Relaxed structures: Cmcm BaPd(010) on Pm-3m YPt3(100)

4 cells of BaPd(010) on 5 of YPt3(100), with [001] along [012]; the film is strained by +4.0% and −0.9% in the plane and −1.9% along its normal. The learned potential PET-MAD placed the film on the substrate, for up to three pairs of terminations. DFT then relaxed up to 6 Å on each side of the interface, with the rest of the substrate held and the rest of the film rigid, and the same atoms of each slab alone.

The interface (16 Ba, 16 Pd, 45 Pt and 15 Y atoms), relaxed in r2SCAN+rVV10:
92
Lattice="4.0882 8.1764 0 -8.1764 4.0882 0 0 0 34.56" pbc="T T F"
Y -0.002 0.001 6.583
Y -4.09 4.089 6.583
Y -0.002 4.089 6.583
Y -4.09 8.177 6.583
Y -0.002 8.177 6.583
Pt -2.047 2.045 6.89
Pt -6.135 6.133 6.89
Pt -2.047 6.133 6.89
Pt 2.041 6.133 6.89
Pt -2.047 10.222 6.89
Pt -4.088 2.045 8.775
Pt 0 2.045 8.775
Pt -6.133 4.091 8.773
Pt -2.045 4.091 8.773
Pt 2.043 4.091 8.773
Pt -4.088 6.134 8.775
Pt 0 6.134 8.775
Pt -2.045 8.179 8.773
Pt 2.043 8.179 8.773
Pt -4.088 10.222 8.775
Y 0 0 10.835
Y -4.088 4.088 10.835
Y 0 4.088 10.835
Y -4.088 8.177 10.835
Y 0 8.177 10.835
Pt -2.043 2.046 10.858
Pt -6.132 6.135 10.858
Pt -2.043 6.135 10.858
Pt 2.045 6.135 10.858
Pt -2.043 10.223 10.858
Pt 0.009 2.069 12.897
Pt -6.102 4.072 12.88
Pt -2.018 4.08 12.893
Pt 2.018 4.099 12.893
Pt -4.088 6.133 12.853
Pt -0.009 6.109 12.897
Pt -2.075 8.195 12.88
Pt 2.044 8.178 12.854
Pt -0.017 10.189 12.88
Pt -4.072 10.254 12.88
Pt -2.082 1.967 14.827
Pt -6.052 6.096 14.825
Pt -2.125 6.171 14.825
Pt 2.082 6.212 14.828
Y -3.993 4.02 14.95
Y -4.184 8.247 14.95
Pt -2.044 10.222 14.947
Y -8.104 4.188 14.962
Y -0.073 8.079 14.962
Y 0 4.09 15.089
Pt -4.089 6.133 16.846
Pt -5.97 4.092 16.94
Pt -2.207 8.175 16.939
Pt 2.044 8.178 16.853
Pt 0.011 10.084 16.926
Pt -4.101 10.36 16.925
Pt -1.379 2.664 17.28
Pt -1.387 5.502 17.271
Pt 1.379 5.516 17.281
Pt -6.79 6.765 17.271
Pd -2.045 10.222 19.043
Ba 0.059 0.461 19.136
Ba -3.508 4.062 19.126
Ba -0.061 7.719 19.136
Ba -4.669 8.205 19.126
Pd -0.001 4.09 19.18
Pd -1.267 2.514 21.106
Pd 1.265 5.667 21.104
Pd -5.63 3.899 21.275
Pd -2.553 8.363 21.279
Pd 2.043 8.179 21.618
Pd -4.092 6.13 21.74
Ba -1.495 5.286 22.287
Ba -6.682 6.985 22.288
Ba -0.137 9.706 22.466
Ba -3.955 10.738 22.466
Ba -1.023 2.046 24.824
Ba -5.112 4.09 24.824
Ba 1.021 6.134 24.824
Ba -3.068 8.178 24.824
Pd -2.042 5.116 25.649
Pd -6.131 7.16 25.649
Pd 0.002 9.204 25.649
Pd -4.087 11.248 25.649
Pd -3.066 3.07 27.099
Pd -7.154 5.114 27.099
Pd -1.022 7.158 27.099
Pd -5.11 9.202 27.099
Ba 0.001 4.093 28.104
Ba -4.087 6.137 28.104
Ba 2.046 8.181 28.104
Ba -2.043 10.225 28.104

The strained slab of Cmcm BaPd(010) alone (16 Ba and 16 Pd atoms), relaxed in r2SCAN+rVV10:
32
Lattice="4.0882 8.1764 0 -8.1764 4.0882 0 0 0 22.4" pbc="T T F"
Ba -3.085 3.079 6.683
Ba -7.178 5.126 6.679
Ba -1.032 7.164 6.685
Ba -5.118 9.208 6.681
Pd -0.013 4.088 7.696
Pd -4.094 6.141 7.69
Pd 2.027 8.182 7.693
Pd -2.055 10.232 7.696
Pd -1.036 2.046 9.146
Pd -5.119 4.098 9.144
Pd 1.009 6.135 9.142
Pd -3.077 8.183 9.147
Ba -2.057 5.115 9.963
Ba -6.142 7.158 9.963
Ba -0.011 9.202 9.965
Ba -4.097 11.248 9.963
Ba -1.034 2.045 12.441
Ba -5.122 4.089 12.441
Ba 1.01 6.133 12.441
Ba -3.078 8.177 12.441
Pd -2.053 5.114 13.266
Pd -6.141 7.158 13.266
Pd -0.009 9.202 13.266
Pd -4.097 11.246 13.266
Pd -3.076 3.068 14.716
Pd -7.164 5.112 14.716
Pd -1.032 7.156 14.716
Pd -5.12 9.2 14.716
Ba -0.009 4.091 15.721
Ba -4.097 6.135 15.721
Ba 2.035 8.179 15.721
Ba -2.053 10.223 15.721

The interface (16 Ba, 16 Pd, 45 Pt and 15 Y atoms), relaxed in r2SCAN+rVV10:
92
Lattice="4.0882 8.1764 0 -8.1764 4.0882 0 0 0 35.84" pbc="T T F"
Pt -4.09 2.045 7.011
Pt -0.002 2.045 7.011
Pt -6.133 4.087 7.011
Pt -2.045 4.087 7.011
Pt 2.044 4.087 7.011
Pt -4.09 6.133 7.011
Pt -0.002 6.133 7.011
Pt -2.045 8.175 7.011
Pt 2.044 8.175 7.011
Pt -4.09 10.221 7.011
Y 0.001 0 8.962
Pt -2.045 2.044 8.983
Y -4.088 4.088 8.962
Y 0.001 4.088 8.962
Pt -6.133 6.133 8.983
Pt -2.045 6.133 8.983
Pt 2.043 6.133 8.983
Y -4.088 8.177 8.962
Y 0.001 8.177 8.962
Pt -2.045 10.221 8.983
Pt -4.089 2.044 11.014
Pt -0.001 2.044 11.014
Pt -6.133 4.086 11.014
Pt -2.045 4.086 11.014
Pt 2.043 4.086 11.014
Pt -4.089 6.132 11.014
Pt -0.001 6.132 11.014
Pt -2.045 8.174 11.014
Pt 2.043 8.174 11.014
Pt -4.089 10.22 11.014
Y -0.002 0.005 13.033
Pt -2.047 2.038 13.039
Y -4.081 4.077 13.042
Y -0.021 4.086 13.042
Pt -6.136 6.136 13.041
Pt -2.044 6.125 13.049
Pt 2.042 6.125 13.042
Y -4.077 8.176 13.041
Y -0.005 8.173 13.044
Pt -2.043 10.22 13.033
Pt 2.018 4.086 15.044
Pt -0.052 2.067 15.101
Pt -6.156 4.057 15.068
Pt -2.054 4.066 15.147
Pt -4.07 6.109 15.054
Pt -0.033 6.129 15.097
Pt -2.011 8.19 15.111
Pt 2.061 8.21 15.067
Pt -4.035 10.218 15.074
Pt -0.004 10.22 15.108
Pt 2.101 6.104 16.907
Pt -6.196 6.168 16.935
Y -4.221 4.076 17.074
Pt -2.059 6.137 17.122
Y -4.063 8.096 17.055
Y 0.122 8.216 17.096
Y -4.09 12.259 17.144
Pt -2.012 2.109 17.217
Pt -2.08 10.155 17.245
Y -0.032 4.192 17.274
Pd 1.918 8.895 19.594
Pd -2.021 11.056 19.807
Ba -6.843 6.028 19.931
Ba 2.937 5.976 19.87
Ba -2.795 3.796 20.036
Ba -1.467 7.833 19.977
Pd 0.046 4.94 20.623
Pd -4.104 6.953 21.668
Pd -5.245 4.472 22.03
Pd 1.03 7.217 22.008
Pd -2.952 9.483 22.088
Pd -0.906 3.007 22.39
Ba 4.001 8.14 22.958
Ba 0.076 10.019 23.017
Ba 1.968 4.131 23.192
Ba -1.882 5.945 23.233
Ba -1.005 2.967 25.583
Ba -5.093 5.011 25.583
Ba 1.039 7.055 25.583
Ba -3.049 9.099 25.583
Pd -2.024 6.036 26.409
Pd -6.112 8.08 26.409
Pd 0.02 10.124 26.409
Pd -4.068 12.168 26.409
Pd -3.047 3.99 27.859
Pd -7.135 6.034 27.859
Pd -1.003 8.078 27.859
Pd -5.091 10.122 27.859
Ba 0.02 5.013 28.863
Ba -4.068 7.057 28.863
Ba 2.064 9.101 28.863
Ba -2.024 11.145 28.863
